Relaxed point defects in La3Cu3As4 (I-43d)

Each is one defect in a periodic cell, named by the atoms that it adds and removes. Nearby atoms may have rearranged, and its site needn't be the most stable one. Unless it was free, the lattice is the bulk crystal's, which may come from another functional.

As in place of one La atom (As33Cu24La23, charge -3, atomic moments summing to 0.6 μB), loosely relaxed in r2SCAN:
80
Lattice="-9.4392 -9.4392 0 -9.4392 0 -9.4392 0 -9.4392 -9.4392" pbc="T T T"
As -18.446 -17.993 -18.205
As -12.487 -11.13 -17.233
La -13.026 -14.296 -16.61
Cu -10.683 -9.451 -16.542
As -15.84 -15.778 -15.783
Cu -14.149 -11.895 -15.379
La -9.372 -7.105 -15.264
Cu -6.724 -8.66 -15.048
As -10.115 -13.476 -14.866
As -8.868 -10.117 -14.858
Cu -11.872 -15.358 -14.152
La -16.531 -13.007 -14.16
La -11.825 -10.741 -14.169
As -13.481 -13.494 -13.468
As -14.858 -10.209 -13.4
As -5.311 -10.126 -13.352
La -14.303 -16.568 -13.034
Cu -9.327 -11.839 -13.036
As -11.119 -17.186 -12.471
As -11.078 -7.834 -12.487
As -7.825 -6.339 -12.455
La -8.119 -9.372 -11.959
Cu -15.328 -14.109 -11.772
La -10.653 -14.127 -11.839
Cu -12.938 -9.55 -11.811
Cu -3.459 -9.414 -11.806
La -10.63 -4.743 -11.786
As -7.745 -12.479 -11.153
As -17.277 -12.544 -11.144
As -11.108 -11.118 -11.105
Cu -9.464 -16.432 -10.638
La -4.666 -11.783 -10.605
Cu -9.485 -7.148 -10.622
La -14.418 -11.674 -10.348
As -14.784 -8.592 -10.226
As -13.389 -5.354 -10.18
As -13.504 -14.803 -10.104
As -5.414 -8.72 -10.119
Cu -11.87 -12.932 -9.509
Cu -7.09 -10.587 -9.535
La -7.126 -6.038 -9.459
La -6.954 -15.378 -9.424
La -11.864 -8.201 -9.396
La -2.44 -8.093 -9.436
Cu -11.725 -3.5 -9.406
As -10.176 -14.8 -8.766
As -8.725 -8.749 -8.757
As -10.166 -5.458 -8.711
Cu -16.276 -9.308 -8.607
La -9.436 -11.793 -8.353
La -9.241 -2.315 -8.446
Cu -4.751 -7.017 -8.126
As -6.324 -3.629 -7.852
As -6.39 -12.529 -7.807
As -12.424 -11.047 -7.803
Cu -14.479 -7.761 -7.746
Cu -8.296 -14.182 -7.14
La -5.907 -9.479 -7.068
Cu -10.555 -9.449 -7.074
Cu -8.359 -4.82 -7.054
La -3.49 -4.617 -7.004
As -6.759 -1.404 -6.929
Cu -14.086 -9.844 -6.378
As -12.456 -7.841 -6.334
As -3.074 -7.79 -6.332
As -6.42 -6.467 -6.276
La -9.441 -7.137 -5.727
As -10.145 -13.498 -5.412
As -8.735 -10.183 -5.365
La -6.826 -3.514 -4.833
La -11.858 -10.818 -4.73
Cu -7.064 -8.365 -4.65
Cu -2.336 -5.984 -4.707
As -3.937 -4.097 -3.983
Cu -9.432 -11.801 -3.537
La -4.712 -7.109 -3.499
As -7.774 -6.4 -3.011
Cu -5.876 -4.696 -2.371
La -8.235 -9.482 -2.194
As -1.611 -1.648 -1.653

As in place of one Cu atom (As33Cu23La24, charge +4), loosely relaxed in r2SCAN:
80
Lattice="-9.4392 -9.4392 0 -9.4392 0 -9.4392 0 -9.4392 -9.4392" pbc="T T T"
As -18.201 -18.159 -18.159
As -12.495 -11.075 -17.229
La -12.951 -14.103 -16.552
Cu -10.618 -9.428 -16.553
As -15.78 -15.838 -15.824
La -9.423 -7.071 -15.356
Cu -14.143 -11.817 -15.311
As -10.164 -13.507 -14.876
As -8.743 -10.166 -14.877
Cu -11.825 -15.384 -14.199
La -16.476 -13.046 -14.164
La -11.774 -10.608 -14.182
Cu -7.044 -8.236 -14.177
As -13.436 -13.482 -13.458
As -14.94 -10.161 -13.473
As -5.417 -10.148 -13.45
Cu -9.457 -11.822 -12.955
La -14.171 -16.533 -12.899
As -11.045 -7.779 -12.556
As -11.09 -17.244 -12.517
As -7.772 -6.364 -12.507
La -8.235 -9.459 -11.871
Cu -3.51 -9.473 -11.86
Cu -15.297 -14.153 -11.809
La -10.666 -14.163 -11.815
Cu -12.943 -9.471 -11.786
La -10.567 -4.727 -11.808
As -17.215 -12.527 -11.079
As -7.777 -12.501 -11.09
As -11.113 -11.089 -11.084
Cu -9.466 -16.483 -10.605
La -14.181 -11.802 -10.634
La -4.702 -11.809 -10.614
Cu -9.358 -7.096 -10.631
As -14.891 -8.722 -10.16
As -13.465 -5.395 -10.157
As -13.425 -14.856 -10.123
As -5.516 -8.702 -10.095
La -11.862 -8.032 -9.594
La -7.102 -15.302 -9.479
Cu -7.066 -10.67 -9.475
Cu -16.53 -10.64 -9.463
Cu -11.758 -3.547 -9.478
Cu -11.768 -12.938 -9.444
La -2.368 -8.265 -9.446
La -7.037 -5.833 -9.448
As -8.499 -8.717 -8.856
As -10.151 -14.823 -8.72
As -10.136 -5.465 -8.726
Cu -14.231 -7.064 -8.31
La -9.414 -11.753 -8.175
Cu -4.714 -7.079 -8.238
La -9.433 -2.39 -8.234
As -6.351 -12.501 -7.794
As -12.806 -11.138 -7.78
As -6.342 -3.068 -7.775
As -11.049 -9.416 -7.171
Cu -8.24 -14.132 -7.131
La -15.456 -9.45 -7.092
La -5.821 -9.456 -7.077
Cu -8.314 -4.83 -7.077
La -3.518 -4.758 -7.072
As -3.05 -7.784 -6.356
As -12.78 -7.716 -6.404
As -6.377 -6.399 -6.365
La -9.423 -7.18 -5.836
Cu -4.764 -2.377 -5.817
As -10.115 -13.405 -5.433
As -8.382 -10.212 -5.229
Cu -6.979 -8.191 -4.698
Cu -2.335 -5.88 -4.741
La -7.127 -3.585 -4.728
La -11.779 -10.763 -4.645
As -4.017 -4.032 -4.013
Cu -9.347 -11.808 -3.494
La -4.673 -7.065 -3.514
As -7.798 -6.37 -3.07
Cu -5.898 -4.697 -2.394
La -8.25 -9.392 -2.291
As -1.618 -1.672 -1.634

As in place of one Cu atom (As33Cu23La24, charge +2), loosely relaxed in r2SCAN:
80
Lattice="-9.4392 -9.4392 0 -9.4392 0 -9.4392 0 -9.4392 -9.4392" pbc="T T T"
As -18.195 -18.156 -18.164
As -12.495 -11.071 -17.231
Cu -10.615 -9.421 -16.555
La -12.961 -14.09 -16.55
As -15.805 -15.793 -15.825
La -9.424 -7.066 -15.366
Cu -14.129 -11.801 -15.296
As -10.164 -13.53 -14.887
As -8.729 -10.164 -14.887
Cu -11.793 -15.404 -14.205
La -11.754 -10.634 -14.17
Cu -7.051 -8.227 -14.177
La -16.473 -12.998 -14.142
As -13.414 -13.479 -13.454
As -5.4 -10.135 -13.458
As -14.791 -10.149 -13.402
Cu -9.431 -11.841 -12.965
La -14.168 -16.53 -12.903
As -11.024 -7.768 -12.557
As -11.088 -17.251 -12.529
As -7.764 -6.352 -12.513
Cu -12.9 -9.485 -11.85
La -8.235 -9.467 -11.864
Cu -3.479 -9.491 -11.896
Cu -15.285 -14.155 -11.805
La -10.656 -14.164 -11.811
La -10.585 -4.723 -11.812
As -17.199 -12.538 -11.056
As -7.765 -12.499 -11.096
As -11.049 -11.075 -11.041
La -14.15 -11.777 -10.676
Cu -9.448 -16.522 -10.639
La -4.704 -11.795 -10.63
Cu -9.347 -7.09 -10.643
As -14.893 -8.711 -10.155
As -13.481 -5.381 -10.163
As -13.418 -14.862 -10.128
As -5.533 -8.702 -10.075
La -11.876 -8.01 -9.62
La -7.125 -15.281 -9.473
Cu -7.077 -10.685 -9.458
La -2.363 -8.273 -9.46
Cu -11.765 -3.537 -9.481
Cu -11.752 -12.935 -9.431
Cu -16.523 -10.671 -9.445
La -7.029 -5.832 -9.441
As -8.46 -8.681 -8.869
As -10.14 -14.8 -8.714
As -10.14 -5.469 -8.734
Cu -14.25 -7.027 -8.328
Cu -4.717 -7.103 -8.226
La -9.434 -2.386 -8.224
La -9.454 -11.631 -8.068
As -6.374 -12.489 -7.779
As -12.875 -11.169 -7.807
As -6.355 -3.091 -7.745
As -11.274 -9.372 -7.214
Cu -8.274 -14.085 -7.111
La -15.464 -9.439 -7.099
Cu -8.33 -4.859 -7.07
La -3.538 -4.765 -7.071
La -5.853 -9.47 -7.033
As -3.047 -7.79 -6.366
As -12.86 -7.659 -6.422
As -6.376 -6.402 -6.344
La -9.414 -7.316 -5.876
Cu -4.767 -2.37 -5.8
As -10.121 -13.419 -5.416
As -8.518 -10.236 -5.265
La -11.7 -10.766 -4.691
Cu -6.981 -8.268 -4.681
Cu -2.336 -5.883 -4.749
La -7.12 -3.627 -4.731
As -4.003 -4.011 -4.002
La -4.682 -7.08 -3.53
Cu -9.342 -11.831 -3.44
As -7.794 -6.377 -3.083
Cu -5.887 -4.7 -2.393
La -8.169 -9.435 -2.323
As -1.61 -1.661 -1.618

As in place of one Cu atom (As33Cu23La24, charge +3, atomic moments summing to 0.6 μB), loosely relaxed in r2SCAN:
80
Lattice="-9.4392 -9.4392 0 -9.4392 0 -9.4392 0 -9.4392 -9.4392" pbc="T T T"
As -18.199 -18.16 -18.169
As -12.491 -11.073 -17.229
La -12.957 -14.092 -16.551
Cu -10.613 -9.423 -16.559
As -15.794 -15.812 -15.828
La -9.424 -7.069 -15.36
Cu -14.135 -11.806 -15.295
As -10.162 -13.525 -14.879
As -8.731 -10.162 -14.884
Cu -11.811 -15.395 -14.199
La -16.477 -13.02 -14.152
La -11.755 -10.622 -14.182
Cu -7.048 -8.226 -14.179
As -13.428 -13.482 -13.456
As -5.407 -10.139 -13.453
As -14.837 -10.15 -13.423
Cu -9.439 -11.83 -12.956
La -14.17 -16.535 -12.897
As -11.03 -7.773 -12.561
As -11.092 -17.247 -12.525
As -7.764 -6.355 -12.512
La -8.226 -9.461 -11.869
Cu -3.487 -9.488 -11.882
Cu -15.29 -14.153 -11.807
La -10.662 -14.163 -11.812
Cu -12.917 -9.479 -11.839
La -10.576 -4.73 -11.808
As -17.202 -12.535 -11.062
As -7.765 -12.498 -11.094
As -11.079 -11.081 -11.062
La -14.162 -11.783 -10.662
Cu -9.458 -16.509 -10.633
La -4.702 -11.799 -10.62
Cu -9.346 -7.095 -10.643
As -14.888 -8.716 -10.155
As -13.477 -5.381 -10.16
As -13.422 -14.859 -10.126
As -5.524 -8.703 -10.083
La -11.871 -8.006 -9.624
La -7.122 -15.291 -9.476
Cu -7.07 -10.681 -9.464
La -2.369 -8.267 -9.457
Cu -11.76 -3.542 -9.479
Cu -11.76 -12.934 -9.436
Cu -16.525 -10.66 -9.448
La -7.032 -5.834 -9.445
As -8.475 -8.699 -8.868
As -10.144 -14.803 -8.715
As -10.137 -5.467 -8.732
Cu -14.242 -7.039 -8.325
Cu -4.716 -7.095 -8.23
La -9.433 -2.386 -8.226
La -9.434 -11.68 -8.116
As -6.369 -12.493 -7.783
As -12.848 -11.16 -7.786
As -6.349 -3.083 -7.756
As -11.195 -9.393 -7.187
Cu -8.261 -14.104 -7.115
La -5.829 -9.464 -7.054
La -15.463 -9.441 -7.093
Cu -8.326 -4.846 -7.074
La -3.531 -4.764 -7.069
As -3.045 -7.786 -6.366
As -12.831 -7.684 -6.413
As -6.383 -6.406 -6.356
La -9.424 -7.254 -5.861
Cu -4.767 -2.372 -5.8
As -10.12 -13.414 -5.424
As -8.48 -10.23 -5.25
La -11.737 -10.773 -4.664
Cu -6.982 -8.24 -4.691
Cu -2.335 -5.883 -4.746
La -7.126 -3.61 -4.731
As -4.013 -4.024 -4.006
Cu -9.343 -11.826 -3.452
La -4.677 -7.07 -3.522
As -7.794 -6.377 -3.076
Cu -5.892 -4.697 -2.392
La -8.194 -9.418 -2.308
As -1.614 -1.669 -1.624

As in place of one Cu atom (As33Cu23La24, charge +1, atomic moments summing to 0.6 μB), loosely relaxed in r2SCAN:
80
Lattice="-9.4392 -9.4392 0 -9.4392 0 -9.4392 0 -9.4392 -9.4392" pbc="T T T"
As -18.18 -18.157 -18.162
As -12.49 -11.067 -17.227
La -12.966 -14.086 -16.553
Cu -10.608 -9.422 -16.549
As -15.812 -15.773 -15.839
La -9.419 -7.058 -15.369
Cu -14.127 -11.787 -15.304
As -10.165 -13.533 -14.884
As -8.732 -10.16 -14.879
Cu -11.787 -15.398 -14.206
La -16.471 -12.997 -14.156
La -11.756 -10.626 -14.16
Cu -7.047 -8.218 -14.186
As -5.41 -10.154 -13.453
As -13.415 -13.472 -13.448
As -14.791 -10.142 -13.409
La -14.154 -16.538 -12.898
Cu -9.432 -11.819 -12.945
As -11.026 -7.77 -12.557
As -11.076 -17.258 -12.546
As -7.749 -6.343 -12.528
La -8.193 -9.457 -11.858
Cu -3.48 -9.481 -11.855
La -10.651 -14.165 -11.806
Cu -15.289 -14.149 -11.807
Cu -12.897 -9.463 -11.823
La -10.595 -4.727 -11.812
As -17.196 -12.543 -11.056
As -7.774 -12.504 -11.09
As -11.052 -11.066 -11.026
La -14.146 -11.776 -10.669
Cu -9.332 -7.07 -10.689
Cu -9.432 -16.519 -10.643
La -4.705 -11.798 -10.627
As -13.472 -5.387 -10.164
As -13.416 -14.853 -10.129
As -14.875 -8.715 -10.147
As -5.42 -8.734 -10.145
La -11.814 -8.014 -9.585
La -7.125 -15.26 -9.474
Cu -7.072 -10.651 -9.479
La -2.342 -8.263 -9.465
Cu -11.759 -3.535 -9.472
Cu -11.741 -12.931 -9.418
Cu -16.522 -10.673 -9.442
La -7.033 -5.867 -9.445
As -8.504 -8.654 -8.871
As -10.147 -14.797 -8.703
As -10.14 -5.47 -8.735
Cu -4.707 -7.122 -8.252
Cu -14.241 -7.025 -8.347
La -9.429 -2.391 -8.219
La -9.462 -11.571 -8.065
As -6.386 -12.478 -7.788
As -12.888 -11.2 -7.783
As -6.384 -3.119 -7.746
Cu -8.296 -14.062 -7.126
La -5.856 -9.465 -7.067
La -15.455 -9.442 -7.095
As -11.368 -9.399 -7.135
Cu -8.324 -4.857 -7.073
La -3.557 -4.782 -7.069
As -3.047 -7.796 -6.369
As -12.915 -7.639 -6.394
As -6.384 -6.418 -6.355
La -9.438 -7.347 -5.918
Cu -4.785 -2.392 -5.805
As -10.125 -13.423 -5.418
As -8.518 -10.24 -5.272
Cu -2.339 -5.894 -4.751
La -11.729 -10.804 -4.666
Cu -6.992 -8.271 -4.699
La -7.134 -3.629 -4.724
As -4.01 -4.022 -4.002
La -4.686 -7.083 -3.521
Cu -9.337 -11.834 -3.44
As -7.785 -6.377 -3.088
Cu -5.885 -4.703 -2.395
La -8.165 -9.436 -2.329
As -1.605 -1.671 -1.613

La in place of one As atom (As31Cu24La25, charge +2, atomic moments summing to 1 μB), relaxed in r2SCAN:
80
Lattice="-9.4392 -9.4392 0 -9.4392 0 -9.4392 0 -9.4392 -9.4392" pbc="T T T"
La -17.711 -17.617 -17.751
As -12.55 -11.09 -17.195
La -12.963 -14.169 -16.567
Cu -10.717 -9.344 -16.545
As -15.902 -15.904 -15.895
Cu -14.181 -11.847 -15.342
La -9.655 -7.107 -14.97
As -10.17 -13.454 -14.873
As -8.76 -10.124 -14.944
Cu -7.061 -8.354 -14.334
Cu -11.845 -15.369 -14.205
La -16.556 -13.018 -14.19
La -11.831 -10.674 -14.173
As -13.492 -13.497 -13.486
As -14.883 -10.176 -13.442
As -5.395 -10.176 -13.429
La -14.187 -16.56 -12.974
Cu -9.442 -11.83 -12.969
As -11.094 -17.223 -12.544
As -7.791 -6.392 -12.494
As -11.143 -7.782 -12.425
La -10.713 -14.151 -11.866
Cu -15.364 -14.179 -11.848
Cu -12.982 -9.472 -11.842
La -8.239 -9.429 -11.831
Cu -3.506 -9.449 -11.824
La -10.603 -4.698 -11.768
As -17.224 -12.547 -11.086
As -7.787 -12.435 -11.128
As -11.079 -11.09 -11.082
Cu -9.407 -16.436 -10.808
La -14.14 -11.854 -10.695
La -4.677 -11.748 -10.593
Cu -9.447 -7.094 -10.587
As -13.459 -14.889 -10.159
As -5.443 -8.721 -10.156
As -13.423 -5.4 -10.172
As -15.004 -8.75 -10.083
La -7.011 -14.928 -9.616
Cu -11.8 -13.008 -9.459
Cu -7.091 -10.593 -9.474
Cu -16.442 -10.777 -9.424
La -11.822 -8.247 -9.438
La -2.405 -8.25 -9.443
La -7.089 -5.892 -9.443
Cu -11.763 -3.504 -9.449
As -10.095 -15.011 -8.759
As -8.74 -8.737 -8.733
As -10.154 -5.422 -8.712
Cu -14.295 -7.067 -8.33
Cu -4.763 -7.084 -8.258
La -9.41 -11.826 -8.242
La -9.469 -2.322 -8.184
As -6.395 -12.511 -7.773
As -12.437 -11.153 -7.778
As -6.335 -3.115 -7.777
Cu -8.369 -14.361 -7.079
Cu -10.608 -9.447 -7.127
La -5.897 -9.448 -7.087
La -3.563 -4.762 -7.095
Cu -8.284 -4.736 -7.112
La -14.948 -9.608 -7.043
As -12.509 -7.783 -6.394
As -6.376 -6.364 -6.366
As -3.172 -7.787 -6.295
La -9.44 -7.083 -5.906
Cu -4.641 -2.464 -5.819
As -10.169 -13.459 -5.416
As -8.717 -10.163 -5.431
Cu -7.071 -8.264 -4.77
La -7.098 -3.558 -4.764
La -11.743 -10.608 -4.701
Cu -2.483 -5.818 -4.673
As -3.974 -3.965 -3.975
La -4.749 -7.09 -3.551
Cu -9.418 -11.811 -3.514
As -7.764 -6.32 -3.128
Cu -5.821 -4.617 -2.489
La -8.221 -9.461 -2.406
As -1.584 -1.598 -1.6

La in place of one As atom (As31Cu24La25, charge +4, atomic moments summing to 1 μB), relaxed in r2SCAN:
80
Lattice="-9.4392 -9.4392 0 -9.4392 0 -9.4392 0 -9.4392 -9.4392" pbc="T T T"
La -17.681 -17.66 -17.66
As -12.55 -11.094 -17.218
La -12.979 -14.17 -16.557
Cu -10.791 -9.391 -16.457
As -15.902 -15.899 -15.898
Cu -14.185 -11.833 -15.352
As -8.756 -10.061 -15.034
As -10.164 -13.451 -14.88
La -9.617 -7.049 -14.896
Cu -7.043 -8.35 -14.342
Cu -11.835 -15.354 -14.193
La -16.557 -12.989 -14.19
La -11.837 -10.703 -14.166
As -13.493 -13.488 -13.483
As -14.883 -10.163 -13.446
As -5.4 -10.17 -13.43
La -14.182 -16.549 -12.96
Cu -9.454 -11.852 -12.983
As -11.094 -17.223 -12.541
As -7.784 -6.38 -12.474
As -11.152 -7.784 -12.411
La -10.691 -14.161 -11.854
Cu -12.967 -9.466 -11.875
Cu -15.365 -14.169 -11.844
La -8.259 -9.426 -11.841
Cu -3.516 -9.441 -11.824
La -10.616 -4.7 -11.769
As -7.794 -12.418 -11.15
As -17.253 -12.546 -11.083
As -11.071 -11.088 -11.091
Cu -9.402 -16.462 -10.782
La -14.108 -11.855 -10.735
La -4.683 -11.751 -10.607
Cu -9.455 -7.092 -10.584
As -5.443 -8.714 -10.152
As -13.44 -5.418 -10.166
As -13.46 -14.875 -10.141
As -15.099 -8.745 -10.044
La -7.029 -14.919 -9.627
Cu -11.808 -13.004 -9.469
Cu -7.094 -10.593 -9.491
La -2.411 -8.247 -9.464
Cu -11.786 -3.531 -9.453
Cu -16.354 -10.863 -9.441
La -11.827 -8.257 -9.44
La -7.082 -5.914 -9.446
As -10.081 -15.047 -8.745
As -8.741 -8.734 -8.739
As -10.157 -5.433 -8.713
La -9.412 -11.823 -8.253
Cu -14.318 -7.054 -8.348
Cu -4.747 -7.087 -8.242
La -9.498 -2.409 -8.23
As -6.395 -12.503 -7.776
As -12.418 -11.16 -7.779
As -6.358 -3.088 -7.757
Cu -8.369 -14.355 -7.075
Cu -10.602 -9.446 -7.126
La -5.912 -9.449 -7.097
La -3.544 -4.751 -7.096
Cu -8.264 -4.747 -7.11
La -14.88 -9.578 -7.023
As -12.487 -7.765 -6.39
As -6.368 -6.36 -6.364
As -3.128 -7.776 -6.328
La -9.439 -7.078 -5.903
Cu -4.643 -2.47 -5.812
As -10.168 -13.444 -5.413
As -8.716 -10.162 -5.438
Cu -7.069 -8.253 -4.777
La -7.094 -3.558 -4.765
La -11.735 -10.605 -4.696
Cu -2.497 -5.823 -4.678
As -3.972 -3.965 -3.974
Cu -9.422 -11.812 -3.514
La -4.753 -7.085 -3.549
As -7.776 -6.319 -3.122
Cu -5.826 -4.628 -2.5
La -8.236 -9.44 -2.443
As -1.583 -1.597 -1.596

La in place of one As atom (As31Cu24La25, charge +6), relaxed in r2SCAN:
80
Lattice="-9.4392 -9.4392 0 -9.4392 0 -9.4392 0 -9.4392 -9.4392" pbc="T T T"
La -17.706 -17.599 -17.641
As -12.532 -11.089 -17.243
La -12.968 -14.177 -16.56
Cu -10.854 -9.41 -16.39
As -15.925 -15.912 -15.914
Cu -14.187 -11.824 -15.36
As -8.757 -10.027 -15.119
As -10.146 -13.469 -14.856
La -9.597 -7.019 -14.838
Cu -7.049 -8.365 -14.359
Cu -11.83 -15.36 -14.198
La -16.558 -12.98 -14.193
La -11.825 -10.779 -14.157
As -13.496 -13.497 -13.495
As -14.855 -10.143 -13.456
As -5.419 -10.173 -13.439
La -14.189 -16.551 -12.984
Cu -9.457 -11.898 -12.941
As -11.095 -17.25 -12.549
As -7.771 -6.377 -12.455
As -11.144 -7.781 -12.392
Cu -12.908 -9.487 -11.921
Cu -3.537 -9.445 -11.851
Cu -15.357 -14.168 -11.841
La -10.755 -14.155 -11.84
La -8.267 -9.425 -11.839
La -10.601 -4.697 -11.761
As -7.783 -12.409 -11.157
As -17.244 -12.537 -11.09
As -11.069 -11.098 -11.087
Cu -9.425 -16.379 -10.858
La -14.134 -11.833 -10.739
La -4.675 -11.758 -10.612
Cu -9.449 -7.092 -10.567
As -5.446 -8.71 -10.151
As -13.429 -5.421 -10.161
As -13.457 -14.873 -10.14
As -15.175 -8.732 -10.016
La -7.002 -14.868 -9.611
Cu -11.851 -12.967 -9.47
Cu -7.097 -10.597 -9.499
La -2.476 -8.252 -9.497
Cu -11.773 -3.533 -9.452
Cu -16.384 -10.854 -9.43
La -11.837 -8.266 -9.436
La -7.069 -5.913 -9.437
As -10.054 -15.093 -8.744
As -8.741 -8.74 -8.738
As -10.152 -5.44 -8.707
Cu -14.33 -7.049 -8.355
La -9.414 -11.825 -8.263
Cu -4.735 -7.081 -8.205
La -9.471 -2.45 -8.221
As -6.385 -12.485 -7.771
As -12.418 -11.154 -7.779
As -6.349 -3.093 -7.756
Cu -8.374 -14.349 -7.067
Cu -10.603 -9.452 -7.132
La -5.938 -9.451 -7.1
Cu -8.244 -4.773 -7.088
La -3.548 -4.733 -7.092
La -14.884 -9.596 -7.035
As -12.491 -7.773 -6.384
As -3.067 -7.75 -6.367
As -6.366 -6.366 -6.343
La -9.445 -7.092 -5.912
Cu -4.651 -2.471 -5.801
As -10.167 -13.434 -5.419
As -8.704 -10.162 -5.44
Cu -7.062 -8.25 -4.773
La -7.085 -3.558 -4.76
La -11.738 -10.606 -4.707
Cu -2.496 -5.813 -4.686
As -3.96 -3.962 -3.97
Cu -9.423 -11.81 -3.517
La -4.738 -7.086 -3.532
As -7.75 -6.35 -3.102
La -8.236 -9.46 -2.459
Cu -5.81 -4.641 -2.504
As -1.569 -1.58 -1.582

La in place of one As atom (As31Cu24La25, charge -2), loosely relaxed in r2SCAN:
80
Lattice="-9.4392 -9.4392 0 -9.4392 0 -9.4392 0 -9.4392 -9.4392" pbc="T T T"
La -17.682 -17.682 -17.726
As -12.57 -11.077 -17.191
La -12.98 -14.18 -16.574
Cu -10.763 -9.35 -16.533
As -15.877 -15.852 -15.883
Cu -14.163 -11.839 -15.328
As -8.753 -10.129 -14.975
La -9.662 -7.079 -15.023
As -10.178 -13.443 -14.889
Cu -7.086 -8.304 -14.334
Cu -11.832 -15.346 -14.196
La -16.558 -12.992 -14.203
La -11.801 -10.686 -14.156
As -13.485 -13.483 -13.475
As -14.866 -10.164 -13.428
As -5.416 -10.15 -13.424
La -14.179 -16.557 -12.975
Cu -9.43 -11.809 -12.944
As -11.081 -17.183 -12.55
As -11.12 -7.773 -12.451
As -7.789 -6.365 -12.512
Cu -15.352 -14.169 -11.855
La -10.691 -14.137 -11.841
Cu -12.955 -9.444 -11.843
La -8.256 -9.423 -11.85
Cu -3.49 -9.44 -11.812
La -10.603 -4.685 -11.759
As -17.196 -12.549 -11.088
As -7.771 -12.424 -11.103
As -11.094 -11.054 -11.046
Cu -9.37 -16.515 -10.75
La -14.142 -11.815 -10.681
La -4.687 -11.741 -10.569
Cu -9.451 -7.085 -10.584
As -13.461 -14.872 -10.174
As -5.428 -8.697 -10.159
As -13.446 -5.416 -10.159
As -14.948 -8.761 -10.125
La -7.085 -14.954 -9.602
Cu -11.797 -12.969 -9.458
Cu -7.089 -10.554 -9.463
La -2.324 -8.188 -9.461
Cu -16.531 -10.758 -9.376
La -11.847 -8.224 -9.441
La -7.085 -5.87 -9.446
Cu -11.772 -3.488 -9.444
As -10.133 -14.941 -8.774
As -8.739 -8.716 -8.727
As -10.164 -5.412 -8.704
Cu -14.329 -7.083 -8.34
Cu -4.752 -7.071 -8.27
La -9.423 -11.813 -8.25
La -9.452 -2.295 -8.145
As -6.385 -12.482 -7.788
As -12.455 -11.118 -7.794
As -6.297 -3.167 -7.781
Cu -8.377 -14.338 -7.068
La -15.058 -9.632 -7.097
Cu -10.612 -9.44 -7.126
La -5.87 -9.435 -7.081
Cu -8.292 -4.751 -7.101
La -3.542 -4.742 -7.096
As -12.499 -7.791 -6.366
As -6.374 -6.358 -6.358
As -3.181 -7.774 -6.274
La -9.438 -7.086 -5.865
Cu -4.648 -2.447 -5.802
As -10.171 -13.422 -5.414
As -8.71 -10.152 -5.416
Cu -7.061 -8.265 -4.756
La -7.116 -3.548 -4.755
La -11.745 -10.582 -4.705
Cu -2.482 -5.813 -4.644
As -3.985 -3.96 -3.961
Cu -9.426 -11.793 -3.486
La -4.759 -7.087 -3.505
As -7.779 -6.27 -3.13
Cu -5.841 -4.603 -2.479
La -8.181 -9.448 -2.329
As -1.606 -1.593 -1.586

La in place of one As atom (As31Cu24La25, charge +3, atomic moments summing to 1.5 μB), loosely relaxed in r2SCAN:
80
Lattice="-9.4392 -9.4392 0 -9.4392 0 -9.4392 0 -9.4392 -9.4392" pbc="T T T"
La -17.706 -17.668 -17.684
As -12.545 -11.095 -17.215
La -12.97 -14.176 -16.562
Cu -10.796 -9.387 -16.444
As -15.901 -15.901 -15.902
Cu -14.185 -11.836 -15.354
As -8.755 -10.076 -15.021
As -10.167 -13.455 -14.878
La -9.611 -7.033 -14.901
Cu -7.046 -8.35 -14.34
Cu -11.839 -15.363 -14.201
La -16.556 -12.987 -14.19
La -11.849 -10.701 -14.154
As -13.491 -13.492 -13.488
As -14.879 -10.166 -13.446
As -5.407 -10.178 -13.437
La -14.183 -16.553 -12.976
Cu -9.45 -11.847 -12.984
As -11.096 -17.227 -12.542
As -7.784 -6.389 -12.485
As -11.143 -7.783 -12.42
Cu -15.361 -14.174 -11.851
La -10.703 -14.161 -11.859
Cu -12.98 -9.469 -11.845
La -8.258 -9.425 -11.836
Cu -3.522 -9.447 -11.831
La -10.606 -4.694 -11.768
As -17.222 -12.543 -11.091
As -7.792 -12.428 -11.147
As -11.074 -11.087 -11.087
Cu -9.414 -16.45 -10.779
La -14.142 -11.853 -10.689
La -4.682 -11.752 -10.603
Cu -9.447 -7.09 -10.581
As -13.453 -14.89 -10.159
As -5.441 -8.719 -10.156
As -13.43 -5.404 -10.17
As -15.025 -8.743 -10.078
La -7.023 -14.918 -9.627
Cu -11.801 -13 -9.471
Cu -7.097 -10.595 -9.491
La -2.416 -8.249 -9.467
Cu -11.773 -3.518 -9.456
Cu -16.446 -10.778 -9.42
La -11.826 -8.245 -9.434
La -7.076 -5.904 -9.443
As -10.083 -15.021 -8.748
As -8.74 -8.74 -8.738
As -10.155 -5.434 -8.713
Cu -14.311 -7.06 -8.344
La -9.413 -11.822 -8.248
Cu -4.748 -7.092 -8.246
La -9.455 -2.396 -8.221
As -6.393 -12.507 -7.782
As -12.433 -11.15 -7.784
As -6.331 -3.118 -7.778
Cu -8.352 -14.339 -7.081
Cu -10.606 -9.447 -7.127
La -5.919 -9.449 -7.094
Cu -8.266 -4.763 -7.102
La -3.552 -4.75 -7.102
La -14.923 -9.608 -7.047
As -12.506 -7.78 -6.391
As -6.367 -6.371 -6.36
As -3.132 -7.77 -6.324
La -9.442 -7.09 -5.899
Cu -4.64 -2.467 -5.819
As -10.168 -13.438 -5.411
As -8.716 -10.156 -5.428
Cu -7.069 -8.262 -4.767
La -7.089 -3.574 -4.77
La -11.744 -10.601 -4.704
Cu -2.489 -5.816 -4.676
As -3.973 -3.965 -3.978
Cu -9.423 -11.802 -3.508
La -4.75 -7.088 -3.546
As -7.772 -6.328 -3.118
Cu -5.819 -4.623 -2.496
La -8.223 -9.456 -2.402
As -1.589 -1.596 -1.595
